Relaxed surfaces of HfCrP (Pnma)

Miller indices refer to the conventional cell with roughly a = 6.4 Å, b = 3.5 Å, c = 7.7 Å. A slab's termination, or an adsorbate's site, needn't be the most stable one. Unless it was free, the lattice is the bulk crystal's, which may come from another functional.

A (210) slab (20 Cr, 20 Hf and 20 P atoms), relaxed in r2SCAN:
60
Lattice="7.5799 0 0 0 9.7473 0 0 0 26.0031" pbc="T T F"
P 6.566 2.527 7.493
P 4.803 7.401 7.493
Hf 5.172 4.801 7.873
Hf 6.198 9.675 7.873
Cr 4.237 1.991 8.157
Cr 0.418 4.394 8.203
Cr 7.133 6.864 8.157
Cr 3.372 9.267 8.203
Hf 1.296 1.597 8.689
P 2.756 3.846 8.66
Hf 2.494 6.471 8.689
P 1.034 8.719 8.66
P 4.82 0.415 9.97
P 6.55 5.289 9.97
Hf 6.297 2.655 10.174
Hf 5.073 7.529 10.174
Cr 4.199 4.711 10.513
Cr 7.171 9.584 10.513
Cr 3.363 2.261 10.614
Cr 0.427 7.135 10.614
Hf 1.33 4.318 11.04
Hf 2.46 9.192 11.04
P 1.036 1.692 11.265
P 2.753 6.566 11.265
P 4.822 3.196 12.335
P 6.548 8.07 12.335
Hf 5.097 0.573 12.554
Hf 6.273 5.446 12.554
Cr 0.417 0.137 13.041
Cr 7.163 2.661 12.959
Cr 3.373 5.011 13.041
Cr 4.207 7.535 12.959
Hf 2.483 2.226 13.446
Hf 1.307 7.099 13.446
P 1.032 4.476 13.665
P 2.758 9.349 13.665
P 6.543 1.106 14.735
P 4.826 5.98 14.735
Hf 5.12 3.354 14.96
Hf 6.25 8.228 14.96
Cr 4.217 0.537 15.385
Cr 7.153 5.41 15.385
Cr 0.409 2.961 15.486
Cr 3.381 7.835 15.486
Hf 1.283 0.143 15.826
Hf 2.507 5.017 15.826
P 2.76 2.383 16.03
P 1.03 7.257 16.03
Hf 6.284 1.201 17.31
P 6.546 3.826 17.339
Hf 5.086 6.075 17.31
P 4.824 8.7 17.339
Cr 3.343 0.807 17.843
Cr 4.208 3.278 17.797
Cr 0.447 5.681 17.843
Cr 7.162 8.152 17.797
Hf 1.382 2.87 18.127
Hf 2.408 7.744 18.127
P 1.013 0.271 18.507
P 2.777 5.145 18.507

A (112) slab (20 Cr, 20 Hf and 20 P atoms), relaxed in r2SCAN:
60
Lattice="7.3544 0 0 3.7095 9.9125 0 0 0 26.1089" pbc="T T F"
P 6.366 7.194 7.483
Cr 7.955 9.033 7.538
P 1.911 4.854 7.623
Hf 3.942 6.458 7.992
Cr 1.469 2.505 8.097
Hf 6.159 1.449 8.157
Cr 3.97 3.585 8.179
Hf 6.724 4.602 8.355
P 3.536 1.223 8.499
Hf 5.214 9.415 8.548
P 10.07 8.753 8.69
Cr 8.495 6.874 8.783
Cr 6.16 7.109 9.944
P 4.705 5.156 10.04
P 7.446 2.786 10.114
Hf 2.129 4.515 10.313
Hf 8.007 9.351 10.453
Cr 7.019 0.437 10.594
Cr 2.175 1.595 10.555
Hf 4.897 2.579 10.759
Hf 3.387 7.425 10.921
P 5.442 9.166 11.133
P 8.196 6.802 11.228
Cr 6.75 4.852 11.3
P 2.851 3.104 12.422
Cr 4.305 5.043 12.41
P 5.606 0.741 12.532
Hf 7.657 2.457 12.75
Hf 6.157 7.312 12.895
Cr 4.009 9.447 13.046
Cr 8.91 8.32 13.062
Hf 3.053 0.542 13.213
Hf 8.907 5.397 13.358
P 3.603 7.113 13.577
Cr 4.904 2.812 13.698
P 6.358 4.751 13.686
Cr 2.46 3.002 14.808
P 1.013 1.052 14.88
P 7.476 8.601 14.975
Hf 5.822 0.429 15.188
Hf 4.312 5.275 15.349
Cr 9.545 7.417 15.514
Cr 7.034 6.26 15.553
Hf 4.911 8.416 15.656
Hf 7.08 3.34 15.795
P 9.117 5.069 15.994
P 4.504 2.699 16.068
Cr 3.05 0.745 16.164
Cr 0.715 0.98 17.325
P 10.203 9.014 17.419
P 5.673 6.631 17.609
Hf 7.705 8.352 17.56
Hf 2.485 3.252 17.753
Cr 5.239 4.269 17.929
Cr 7.74 5.349 18.011
Hf 3.051 6.405 17.95
Hf 5.267 1.397 18.116
P 7.298 3 18.485
P 2.843 0.66 18.625
Cr 4.964 8.734 18.571

A (013) slab (20 Cr, 20 Hf and 20 P atoms), relaxed in r2SCAN:
60
Lattice="6.3598 0 0 0 13.4246 0 0 0 24.3055" pbc="T T F"
Hf 0.219 0.852 7.599
P 1.545 3.137 7.639
Hf 2.96 7.564 7.599
P 1.635 9.849 7.638
Cr 0.871 5.535 7.763
Cr 2.309 12.247 7.763
Cr 5.515 3.494 8.12
Cr 4.025 10.206 8.12
P 4.846 5.893 8.259
P 4.693 12.605 8.259
Hf 3.39 1.477 8.494
Hf 6.15 8.19 8.494
Hf 2.974 4.504 9.517
Hf 0.206 11.216 9.517
P 1.494 0.15 9.749
P 1.686 6.863 9.749
Cr 0.842 2.5 9.922
Cr 2.338 9.213 9.922
Cr 5.493 0.508 10.262
Cr 4.047 7.22 10.262
P 4.84 2.858 10.4
P 4.7 9.57 10.4
Hf 6.151 5.199 10.563
Hf 3.389 11.912 10.563
Hf 2.978 1.494 11.663
Hf 0.202 8.206 11.663
P 1.69 3.844 11.803
P 1.49 10.557 11.803
Cr 2.321 6.192 11.978
Cr 0.859 12.904 11.978
Cr 4.039 4.184 12.327
Cr 5.501 10.897 12.327
P 4.67 6.532 12.502
P 4.869 13.244 12.502
Hf 6.158 2.17 12.643
Hf 3.382 8.883 12.643
Hf 0.209 5.177 13.743
Hf 2.971 11.889 13.743
P 1.66 0.806 13.906
P 1.52 7.519 13.906
Cr 2.313 3.156 14.044
Cr 0.867 9.869 14.043
Cr 4.022 1.164 14.384
Cr 5.518 7.876 14.384
P 4.674 3.514 14.557
P 4.866 10.226 14.557
Hf 3.386 5.872 14.789
Hf 6.154 12.585 14.789
Hf 0.21 2.187 15.812
Hf 2.97 8.899 15.812
P 1.513 4.484 16.047
P 1.667 11.196 16.047
Cr 2.335 0.17 16.185
Cr 0.845 6.883 16.185
Cr 5.489 4.842 16.543
Cr 4.051 11.554 16.543
P 4.725 0.527 16.667
Hf 3.399 2.812 16.706
P 4.815 7.239 16.667
Hf 6.14 9.524 16.706
